Relaxed structures: P63/mmc InGaO3(0001) on R-3m CdCl2(0001)

4 cells of InGaO3(0001) on 3 of CdCl2(0001), with [2-1-10] along [10-10]; the film is strained by +0.1% and +0.1% in the plane and +0.0% along its normal. The learned potential PET-MAD placed the film on the substrate, for up to three pairs of terminations. DFT then relaxed up to 6 Å on each side of the interface, with the rest of the substrate held and the rest of the film rigid, and the same atoms of each slab alone.

The interface (12 Cd, 24 Cl, 12 Ga, 12 In and 36 O atoms), relaxed in r2SCAN+rVV10:
96
Lattice="0 6.6513 0 -5.7602 -3.3256 0 0 0 56" pbc="T T F"
Cl -3.843 -2.219 6.964
Cl -1.923 1.106 6.964
Cl -0.003 4.432 6.964
Cd -3.842 -0.001 8.408
Cd -0.002 -0.001 8.408
Cd -1.922 3.325 8.408
Cl -1.923 -1.109 9.843
Cl -3.843 2.217 9.843
Cl -0.003 2.217 9.843
Cl -3.84 0 12.805
Cl 0 0 12.805
Cl -1.92 3.326 12.805
Cd -1.92 -1.109 14.245
Cd -3.84 2.217 14.245
Cd 0 2.217 14.245
Cl -3.84 -2.217 15.684
Cl -1.92 1.109 15.684
Cl 0 4.434 15.684
Cl -1.92 -1.109 18.597
Cl -3.84 2.217 18.597
Cl 0 2.217 18.597
Cd -3.84 -2.217 20.037
Cd -1.92 1.109 20.037
Cd 0 4.434 20.037
Cl -3.84 0 21.476
Cl 0 0 21.476
Cl -1.92 3.326 21.476
Cl -3.851 -2.183 24.446
Cl -5.748 1.129 24.445
Cl -1.919 1.094 24.44
Cd -1.917 3.348 25.824
Cd -3.833 0.004 25.917
Cd -0.007 0.009 25.896
Cl -3.808 2.232 27.269
Cl -0.035 2.227 27.299
Cl -1.913 5.535 27.351
O -4.607 0.539 29.847
O -4.622 3.866 29.848
Ga -4.694 -1.123 30.538
Ga -4.677 2.202 30.54
O -5.133 -1.122 32.3
O -5.13 2.202 32.298
O -2.355 0.542 32.373
O -2.357 3.866 32.372
In -1.39 2.204 33.332
In -1.39 5.529 33.329
In -4.187 0.541 33.5
In -4.187 3.866 33.5
O -0.37 0.54 34.42
O -0.37 3.867 34.42
O -3.271 -1.122 34.497
O -3.271 2.204 34.498
Ga -3.26 -1.122 36.413
O -4.22 0.541 36.414
Ga -0.38 0.541 36.413
Ga -3.26 2.204 36.413
O -1.34 2.204 36.414
O -4.22 3.867 36.414
Ga -0.38 3.867 36.413
O -1.34 5.529 36.414
O -3.26 -1.121 38.368
O -0.38 0.542 38.368
O -3.26 2.205 38.368
O -0.38 3.868 38.368
In -4.22 0.541 39.419
In -1.339 2.204 39.419
In -4.22 3.867 39.419
In -1.339 5.53 39.419
O -5.179 -1.123 40.469
O -2.299 0.54 40.469
O -5.179 2.203 40.469
O -2.299 3.866 40.469
Ga -5.179 -1.122 42.425
O -4.218 0.54 42.425
Ga -2.299 0.541 42.425
Ga -5.179 2.204 42.425
O -1.338 2.203 42.425
O -4.218 3.866 42.425
Ga -2.299 3.867 42.425
O -1.338 5.529 42.425
O -2.285 0.54 44.342
O -2.285 3.866 44.342
O -5.194 -1.123 44.419
O -5.194 2.202 44.419
In -1.374 2.203 45.346
In -1.374 5.529 45.346
In -4.17 0.541 45.503
In -4.17 3.866 45.503
O -3.21 -1.121 46.455
O -0.429 0.541 46.545
O -3.21 2.204 46.455
O -0.429 3.867 46.545
Ga -0.823 0.541 48.323
Ga -0.823 3.867 48.323
O -0.898 2.204 49.022
O -0.898 5.53 49.022

The strained slab of P63/mmc InGaO3(0001) alone (12 Ga, 12 In and 36 O atoms), relaxed in r2SCAN+rVV10:
60
Lattice="0 6.6513 0 -5.7602 -3.3256 0 0 0 33.6" pbc="T T F"
O -4.635 0.541 7.221
O -4.635 3.866 7.221
Ga -4.701 -1.122 7.914
Ga -4.701 2.204 7.914
O -5.122 -1.121 9.681
O -5.122 2.204 9.681
O -2.344 0.542 9.758
O -2.344 3.868 9.758
In -1.379 2.205 10.716
In -1.379 5.531 10.716
In -4.176 0.542 10.88
In -4.176 3.868 10.88
O -0.357 0.542 11.803
O -0.357 3.868 11.803
O -3.26 -1.121 11.88
O -3.26 2.205 11.88
Ga -3.245 -1.12 13.796
O -4.204 0.543 13.797
Ga -0.365 0.543 13.796
Ga -3.245 2.206 13.796
O -1.324 2.206 13.797
O -4.204 3.868 13.797
Ga -0.365 3.868 13.796
O -1.324 5.531 13.797
O -3.244 -1.119 15.751
O -0.364 0.544 15.751
O -3.244 2.207 15.751
O -0.364 3.87 15.751
In -4.204 0.543 16.802
In -1.324 2.206 16.802
In -4.204 3.869 16.802
In -1.324 5.532 16.802
O -5.163 -1.121 17.852
O -2.283 0.542 17.852
O -5.163 2.205 17.852
O -2.283 3.868 17.852
Ga -5.163 -1.12 19.808
O -4.202 0.542 19.808
Ga -2.283 0.543 19.808
Ga -5.163 2.206 19.808
O -1.322 2.205 19.808
O -4.202 3.868 19.808
Ga -2.283 3.869 19.808
O -1.322 5.53 19.808
O -2.27 0.542 21.725
O -2.27 3.868 21.725
O -5.178 -1.121 21.802
O -5.178 2.204 21.802
In -1.358 2.205 22.73
In -1.358 5.53 22.73
In -4.154 0.543 22.887
In -4.154 3.868 22.887
O -3.195 -1.119 23.838
O -3.195 2.206 23.838
O -0.413 0.543 23.928
O -0.413 3.869 23.928
Ga -0.808 0.543 25.706
Ga -0.808 3.869 25.706
O -0.882 2.206 26.405
O -0.882 5.532 26.405
